Relaxed structures from a DFT study of the etch step (*O)2Si(CH3)2 + HF(g) → (*O)SiF(CH3)2 + *OH (HF breaking the Si-O back bond) on amorphous SiO2 with 4.1 Si-CH3 per nm²

They can include metastable forms, forms that only their symmetry keeps from distorting, and reference structures, such as a clean host or a free molecule. Many lattices were held, and may come from another functional. Learned potentials proposed many of the starting structures, and made any amorphous part.

A slab (6 C, 1 F, 25 H, 54 O and 29 Si atoms), relaxed in r2SCAN+rVV10 with the first 34 atoms held:
115
Lattice="12.0481 0 0 -0.1842 12.0409 0 0 0 25" pbc="T T F"
H 6.495 8.504 6
H 1.397 2.37 6.221
H 5.891 4.253 6.189
H 11.44 11.547 6.235
O 0.269 11.591 6.618
O 0.771 2.226 6.933
O 8.161 3.645 7.092
H 10.633 4.226 7.212
Si 6.606 3.958 7.436
Si 6.571 8.685 7.449
Si 0.771 0.764 7.654
O 7.192 10.182 7.744
H 2.94 4.14 7.884
Si 9.444 3.98 8.027
O 5.941 2.668 8.148
O 7.549 7.546 8.092
O 5.076 8.57 8.086
O 2.237 0.405 8.21
O 6.488 5.182 8.481
O 9.145 0.083 8.704
O 11.695 0.874 8.784
O 9.067 5.368 8.81
O 3.884 10.753 8.875
O 9.703 2.679 8.951
Si 7.654 6.183 8.968
Si 7.948 10.878 9.001
Si 3.326 0.06 9.347
Si 10.2 1.178 9.301
Si 4.285 9.267 9.312
O 8.806 9.659 9.647
O 2.968 8.441 9.835
O 6.863 11.426 10.101
O 5.329 9.28 10.562
O 2.308 11.819 10.685
Si 3.028 4.305 9.328
O 3.03 5.898 9.472
O 4.469 1.165 9.66
Si 5.361 2.513 9.659
O 4.394 3.752 9.992
O 1.822 3.598 10.147
O 7.275 6.472 10.504
Si 2.836 7.028 10.58
O 6.544 2.616 10.774
O 10.352 1.091 10.904
Si 9.16 9.455 11.23
O 1.373 6.79 11.251
O 11.732 3.299 11.5
O 10.644 9.981 11.533
O 4.1 7.053 11.61
O 9.06 3.188 11.713
Si 1.296 3.33 11.656
Si 7.09 11.501 11.713
O 8.978 7.944 11.756
Si 10.47 2.379 11.89
Si 4.972 8.405 11.929
Si 7.634 2.443 11.955
Si 7.653 7.032 11.971
Si 1.975 0.291 12.123
O 7.963 0.872 12.065
O 8.125 10.34 12.1
O 1.928 1.928 12.214
O 0.295 11.8 12.327
O 6.393 7.923 12.536
O 1.671 4.595 12.636
Si 1.133 6.145 12.728
O 5.839 11.391 12.733
Si 11.389 10.606 12.822
O 4.038 9.292 12.902
O 8.029 5.884 13.028
H 7.478 5.112 13.193
O 2.705 11.626 13.257
O 10.75 1.895 13.397
O 7.162 2.911 13.443
O 11.685 6.167 13.375
O 0.193 9.375 13.434
O 1.94 7.211 13.674
O 10.346 11.302 13.871
Si 3.369 10.32 13.965
Si 1.159 8.475 14.382
Si 5.929 11.431 14.398
Si 10.321 0.776 14.496
H 8.243 10.583 14.686
O 8.769 1.127 14.835
Si 7.401 2.024 14.83
H 7.021 9.317 14.763
O 6.202 0.934 14.889
O 2.302 9.502 14.884
O 4.51 10.869 14.95
Si 11.425 6.381 15.003
C 7.248 10.344 15.055
H 6.982 7.109 15.161
O 9.859 6.638 15.297
H 11.545 4.008 15.51
O 0.202 7.748 15.47
H 0.368 0.812 15.76
H 1.07 4.768 15.767
C -0.007 4.901 15.901
C 11.354 0.905 16.007
H 7.245 10.401 16.148
H 8.149 3.93 16.167
C 7.184 7.001 16.228
C 7.361 3.176 16.25
H 6.399 3.692 16.297
H 9.634 9.495 16.362
H 11.208 1.857 16.524
H 6.818 6.02 16.539
Si 8.989 7.133 16.594
H 11.106 0.1 16.706
H 6.605 7.756 16.767
H 11.831 4.97 16.972
H 7.506 2.641 17.192
C 9.605 8.773 17.182
H 10.622 8.668 17.569
F 9.306 6.074 17.767
H 8.973 9.178 17.977

A slab (6 C, 1 F, 25 H, 54 O and 29 Si atoms), relaxed in r2SCAN+rVV10 with the first 34 atoms held:
115
Lattice="12.0481 0 0 -0.1842 12.0409 0 0 0 25" pbc="T T F"
H 6.495 8.504 6
H 1.397 2.37 6.221
H 5.891 4.253 6.189
H 11.44 11.547 6.236
O 0.269 11.59 6.618
O 0.771 2.226 6.933
O 8.161 3.645 7.092
H 10.634 4.226 7.212
Si 6.606 3.958 7.436
Si 6.571 8.685 7.449
Si 0.771 0.764 7.654
O 7.192 10.182 7.744
H 2.94 4.14 7.884
Si 9.444 3.98 8.027
O 5.941 2.668 8.148
O 7.549 7.546 8.092
O 5.076 8.57 8.086
O 2.237 0.405 8.21
O 6.488 5.182 8.481
O 9.145 0.083 8.704
O 11.695 0.874 8.784
O 9.067 5.368 8.81
O 3.884 10.753 8.875
O 9.703 2.679 8.951
Si 7.654 6.183 8.968
Si 7.948 10.878 9
Si 3.326 0.06 9.346
Si 10.2 1.178 9.301
Si 4.285 9.267 9.312
O 8.806 9.659 9.647
O 2.968 8.441 9.835
O 6.863 11.426 10.101
O 5.329 9.28 10.562
O 2.308 11.819 10.685
Si 3.028 4.297 9.326
O 3.035 5.892 9.465
O 4.47 1.163 9.661
Si 5.367 2.512 9.663
O 4.389 3.744 9.995
O 1.814 3.592 10.141
O 7.299 6.466 10.513
Si 2.851 7.023 10.57
O 6.549 2.619 10.775
O 10.367 1.095 10.903
O 1.383 6.783 11.238
Si 9.169 9.47 11.225
O 11.734 3.295 11.528
O 10.654 10.002 11.515
O 4.11 7.048 11.604
O 9.061 3.189 11.748
Si 1.3 3.316 11.652
Si 7.098 11.509 11.715
O 9.004 7.96 11.752
Si 10.465 2.372 11.902
Si 4.985 8.397 11.925
O 7.988 0.874 12.029
Si 7.626 2.448 11.972
Si 7.675 7.043 11.971
Si 1.986 0.284 12.126
O 8.135 10.347 12.101
O 1.936 1.919 12.216
O 0.309 11.789 12.35
O 6.412 7.936 12.521
O 1.694 4.581 12.628
Si 1.153 6.125 12.703
Si 11.395 10.596 12.817
O 5.859 11.405 12.757
O 4.041 9.279 12.899
O 7.988 5.845 12.992
O 11.695 6.126 13.346
O 2.72 11.617 13.256
O 10.749 1.87 13.408
O 0.174 9.339 13.421
O 7.117 2.813 13.461
H 8.587 6.015 13.731
O 1.936 7.188 13.669
O 10.358 11.272 13.884
Si 3.372 10.304 13.961
Si 1.155 8.456 14.364
Si 5.934 11.392 14.424
Si 10.318 0.747 14.5
H 8.222 10.486 14.668
O 8.767 1.071 14.844
Si 7.396 1.974 14.844
H 6.975 9.24 14.798
O 2.287 9.489 14.869
O 6.212 0.873 14.982
Si 11.473 6.324 14.971
O 4.503 10.839 14.959
C 7.231 10.269 15.061
O 9.882 6.526 15.267
H 11.637 3.949 15.48
O 0.196 7.71 15.452
H 1.154 4.739 15.682
H 0.368 0.801 15.769
C 0.08 4.851 15.857
C 11.353 0.889 16.013
H 8.224 3.906 16.03
H 9.778 9.478 16.032
F 7.569 7.18 16.12
C 7.426 3.182 16.221
H 7.252 10.344 16.152
H 6.488 3.739 16.276
H 11.199 1.842 16.524
Si 9.098 7.167 16.576
H 11.107 0.087 16.715
H 11.967 4.91 16.936
C 9.697 8.873 16.937
H 7.611 2.702 17.185
H 10.689 8.822 17.394
H 9.023 9.38 17.634
H 8.931 5.04 17.84
C 9.25 6.062 18.05
H 10.28 6.034 18.416
H 8.627 6.446 18.864
